Relaxed surfaces of HfZrO4 (I-4m2)

Miller indices refer to the conventional cell with roughly a = 4.0 Å, c = 10.7 Å. A slab's termination, or an adsorbate's site, needn't be the most stable one. Unless it was free, the lattice is the bulk crystal's, which may come from another functional.

A (101) slab (4 Hf, 16 O and 4 Zr atoms), relaxed in r2SCAN with the first 10 atoms held:
24
Lattice="4.003 0 0 -2.0015 5.6753 0 0 0 28.685" pbc="T T F"
Hf 2.001 2.852 11.996
O 0 3.318 12.172
O 2.001 4.843 12.746
Zr 0 5.337 12.933
O 2.001 1.68 13.693
O 0 5.125 14.992
Hf 2.001 1.44 15.742
O 0 1.906 15.917
O 2.001 3.431 16.492
Zr 0 3.925 16.678
O 2.001 2.391 7.539
O 0 4.765 8.162
Hf 2.001 4.187 8.325
O 0 0.569 8.995
Zr 2.001 1.107 9.064
O 2.001 3.184 9.976
O 2.001 0.888 11.21
O 2.001 0.244 17.471
O 0 3.632 18.712
Hf 2.001 0.001 19.591
O 0 0.501 19.659
Zr 0 2.6 20.377
O 2.001 1.967 20.515
O 0 4.397 21.142

A (001) slab (3 Hf, 12 O and 3 Zr atoms), relaxed in r2SCAN with the first 6 atoms held:
18
Lattice="4.003 0 0 0 4.003 0 0 0 29.3021" pbc="T T F"
O 2.001 0 12.811
Hf 0 0 13.308
O 0 2.001 13.806
O 0 0 15.436
Zr 0 2.001 15.964
O 2.001 2.001 16.491
O 0 2.001 7.521
Hf 2.001 2.001 8.048
O 2.001 0 8.522
O 2.001 2.001 10.108
Zr 2.001 0 10.646
O 0 0 11.182
O 0 2.001 18.119
Hf 2.001 2.001 18.625
O 2.001 0 19.132
O 2.001 2.001 20.725
Zr 2.001 0 21.229
O 0 0 21.786

A (112) slab (5 Hf, 20 O and 5 Zr atoms), relaxed in r2SCAN:
30
Lattice="5.661 0 0 0 6.0179 0 0 0 27.0212" pbc="T T F"
O 1.545 0.01 7.557
O 2.746 3.034 7.588
Zr 1.592 1.71 8.544
Hf 2.658 4.723 8.594
O 2.839 0.711 9.661
O 1.386 3.762 9.661
O 5.636 1.608 9.929
O 4.27 4.59 9.923
Zr 4.316 0.431 11.028
Hf 5.593 3.432 11.028
O 4.211 2.311 12.035
O 0.024 5.29 12.026
O 2.874 0.151 12.528
O 1.366 3.132 12.509
Hf 2.78 2.024 13.511
Zr 1.461 5.033 13.511
O 1.366 0.916 14.512
O 2.874 3.897 14.494
O 4.211 1.737 14.986
O 0.024 4.776 14.995
Hf 5.593 0.616 15.993
Zr 4.316 3.616 15.993
O 5.636 2.44 17.092
O 4.27 5.476 17.098
O 1.386 0.286 17.36
O 2.839 3.337 17.36
Hf 2.658 5.342 18.428
Zr 1.592 2.338 18.477
O 2.746 1.013 19.433
O 1.545 4.037 19.464

A (213) slab (7 Hf, 28 O and 7 Zr atoms), relaxed in r2SCAN with the first 16 atoms held:
42
Lattice="6.0179 0 0 1.3313 8.8513 0 0 0 26.9184" pbc="T T F"
O 2.25 5.092 11.431
Hf 2.024 0.601 11.655
Zr 5.033 1.958 12.055
O 6.164 6.314 12.293
O 3.901 0.318 12.615
O 3.129 7.676 12.679
O 0.919 1.672 13.028
Hf 2.024 6.032 13.253
Zr 5.033 7.389 13.652
O 4.833 2.894 13.89
O 3.901 5.749 14.213
O 1.797 4.255 14.276
O 6.937 7.103 14.626
Hf 0.693 2.611 14.85
Zr 3.701 3.969 15.25
O 4.833 8.325 15.488
O 2.868 7.828 7.582
O 4.513 0.048 7.922
Hf 4.553 7.501 8.545
Zr 1.537 8.597 8.853
O 1.504 4.153 9.186
O 4.464 5.489 9.232
O 6.559 7.053 9.528
O 3.608 8.348 9.989
Hf 3.231 4.071 10.109
Zr 6.347 5.237 10.401
O 0.185 0.954 10.611
O 3.157 2.183 10.94
O 5.139 3.771 11.121
O 0.552 0.81 15.777
O 2.54 2.397 15.955
O 5.567 3.612 16.303
Hf 6.735 8.179 16.488
Zr 2.499 0.503 16.826
O 3.497 5.091 16.922
O 6.467 6.383 17.379
O 4.233 0.413 17.724
O 2.552 7.928 17.658
Hf 5.51 4.835 18.006
Zr 2.503 5.897 18.398
O 1.193 4.489 18.942
O 4.196 5.545 19.337

A (100) slab (6 Hf, 24 O and 6 Zr atoms), relaxed in r2SCAN:
36
Lattice="4.003 0 0 0 10.6213 0 0 0 25.0074" pbc="T T F"
O 2.001 0.452 7.328
O 0 2.179 7.295
O 2.001 4.64 7.514
O 0 8.663 7.51
Zr 2.001 2.707 7.621
Hf 0 10.603 7.642
Hf 2.001 5.297 9.408
O 0 5.808 9.441
O 2.001 7.416 9.434
Zr 0 7.964 9.373
O 0 10.28 9.545
O 2.001 3.04 9.55
O 2.001 4.771 11.448
O 0 8.53 11.433
Hf 0 0.008 11.59
O 2.001 0.491 11.593
O 0 2.131 11.605
Zr 2.001 2.642 11.605
Hf 2.001 5.319 13.417
O 0 5.802 13.415
O 2.001 7.442 13.403
Zr 0 7.953 13.403
O 2.001 3.219 13.575
O 0 10.082 13.559
O 2.001 4.969 15.462
O 0 8.351 15.457
O 2.001 0.497 15.566
O 0 2.105 15.574
Zr 2.001 2.654 15.635
Hf 0 10.608 15.6
Hf 2.001 5.292 17.365
Zr 0 8.018 17.386
O 2.001 3.352 17.497
O 0 9.95 17.493
O 0 5.762 17.68
O 2.001 7.489 17.713

A (109) slab (9 Hf, 36 O and 9 Zr atoms), relaxed in r2SCAN with the first 23 atoms held:
54
Lattice="4.003 0 0 -2.0015 18.7799 0 0 0 27.0204" pbc="T T F"
O 0 10.081 11.342
Zr 0 8.012 11.402
O 2.001 18.503 11.597
O 2.001 4.023 12.028
O 0 12.462 12.34
Hf 0 14.522 12.251
Zr 0 4.172 12.534
O 0 6.241 12.474
O 2.001 14.663 12.728
O 2.001 0.184 13.16
Hf 0 10.683 13.383
O 0 8.622 13.472
O 0 2.402 13.606
Zr 0 0.333 13.666
O 2.001 10.823 13.86
O 0 15.124 14.292
Hf 0 6.843 14.515
O 0 4.783 14.604
O 2.001 17.342 14.738
Zr 2.001 15.273 14.798
O 2.001 6.984 14.992
O 0 11.284 15.424
Hf 0 3.004 15.647
O 0 0.72 7.547
Zr 2.001 0.925 8.041
O 2.001 2.931 8.083
O 2.001 15.599 8.664
O 0 17.84 9.113
Zr 0 15.763 9.185
O 2.001 11.727 9.79
Hf 2.001 3.36 9.966
O 2.001 1.422 10.165
O 0 13.952 10.23
Zr 0 11.887 10.317
O 0 3.816 10.352
O 2.001 7.819 10.863
Hf 0 18.352 11.116
O 0 16.309 11.208
O 0 0.95 15.721
Zr 2.001 11.43 15.931
O 2.001 13.493 15.87
O 2.001 3.188 16.166
O 0 7.147 16.676
Hf 2.001 17.911 16.72
O 2.001 15.854 16.844
O 2.001 9.587 16.913
Zr 2.001 7.605 17.108
O 0 18.066 17.217
Hf 2.001 14.032 17.85
O 2.001 11.959 17.953
O 0 14.183 18.346
O 2.001 8.071 18.974
Hf 2.001 10.09 18.964
O 0 10.271 19.438

A (107) slab (8 Hf, 32 O and 8 Zr atoms), relaxed in r2SCAN with the first 21 atoms held:
48
Lattice="4.003 0 0 -2.0015 14.9831 0 0 0 27.6642" pbc="T T F"
O 0 12.946 11.43
O 0 0.187 11.651
O 2.001 4.508 11.756
O 0 6.754 12.034
Zr 0 4.695 12.25
Hf 0 11.251 12.605
O 0 9.203 12.849
O 2.001 11.427 13.07
O 2.001 0.765 13.175
O 0 3.011 13.453
Zr 0 0.952 13.669
Hf 0 7.508 14.023
O 0 5.46 14.267
O 2.001 7.684 14.489
O 0 12.005 14.594
O 2.001 14.251 14.872
Zr 2.001 12.192 15.088
Hf 0 3.765 15.442
O 0 1.717 15.686
O 2.001 3.941 15.908
O 0 8.262 16.013
O 0 0.871 7.54
O 2.001 3.116 7.908
Zr 2.001 1.114 8.016
O 2.001 12.047 8.948
O 0 14.315 9.226
Zr 0 12.253 9.452
Hf 2.001 3.685 9.754
O 2.001 1.766 10.096
O 0 4.165 10.104
O 2.001 8.242 10.356
O 0 10.52 10.63
Zr 0 8.471 10.874
Hf 0 14.981 11.185
O 2.001 10.5 16.291
Zr 2.001 8.446 16.507
Hf 2.001 14.971 16.809
O 2.001 12.93 17.085
O 2.001 0.205 17.306
O 0 4.237 17.571
O 2.001 6.684 17.627
Zr 2.001 4.723 17.969
Hf 2.001 11.185 18.226
O 2.001 9.128 18.484
O 0 11.375 18.706
Hf 2.001 7.339 19.635
O 2.001 5.327 19.795
O 0 7.557 20.092
